Relaxed point defects in Hf2Sc6WC8 (Cm)

Each is one defect in a periodic cell, named by the atoms that it adds and removes. Nearby atoms may have rearranged, and its site needn't be the most stable one. Unless it was free, the lattice is the bulk crystal's, which may come from another functional.

One interstitial He atom (C8HeHf2Sc6W), relaxed in r2SCAN with the lattice free:
18
Lattice="-2.8629 -4.9289 0.0072 0 9.8578 0 3.0241 4.9289 -8.0744" pbc="T T T"
Sc 0.214 4.929 -8.062
C 1.18 3.38 -6.69
C 1.18 6.478 -6.69
C 1.053 9.858 -6.655
W -0.499 0 -5.528
Sc 2.012 8.037 -5.468
Sc 2.012 11.679 -5.468
C 0.052 1.53 -4.16
C 0.052 8.328 -4.16
He -0.116 4.929 -3.858
Sc -1.806 -1.755 -2.611
Sc -1.806 1.755 -2.611
Sc 0.82 9.858 -2.596
C -0.936 0 -1.349
C -0.955 3.268 -1.327
C -0.955 6.589 -1.327
Hf 0.014 1.674 -0.052
Hf 0.014 8.184 -0.052
